Relaxed structures from a DFT study of the gas-phase oxidative addition Mo(CO)5 + CH3OH → MoH(CH3O)(CO)5

They can include metastable forms and fragments. Learned potentials proposed many of the starting structures.

A free molecule (6 C, 4 H, 1 Mo and 6 O atoms, singlet), relaxed in ωB97X-D3(BJ):
17
pbc="F F F"
Mo -0.517 -0.056 -0.367
C 1.802 -0.085 1.625
H 2.285 -0.685 2.419
H 2.595 0.182 0.894
H 1.463 0.864 2.095
O 0.757 -0.809 1.047
C -0.742 1.698 0.737
O -0.886 2.66 1.322
C -1.351 0.31 -2.128
O -1.82 0.524 -3.161
C 1.076 0.959 -1.232
O 1.926 1.533 -1.721
C -0.069 -1.94 -1.217
O 0.201 -2.962 -1.621
C -1.962 -1.142 0.718
O -2.723 -1.727 1.32
H -2.036 0.678 -0.73

The reactants' complex (6 C, 4 H, 1 Mo and 6 O atoms, singlet), relaxed in ωB97X-D3(BJ):
17
pbc="F F F"
Mo -0.52 -0.526 -0.17
C -2.258 -1.209 -0.771
O -3.28 -1.609 -1.125
C -0.25 -2.266 0.901
O -0.157 -3.249 1.474
C -0.879 1.166 -1.263
O -1.139 2.084 -1.895
C 0.317 -1.399 -1.821
O 0.723 -1.904 -2.765
C -1.472 0.315 1.447
O -2.059 0.761 2.321
C 1.76 1.662 0.708
H 2.728 1.863 1.194
H 1.722 2.151 -0.279
H 0.951 2.057 1.336
O 1.541 0.251 0.594
H 2.275 -0.147 0.115
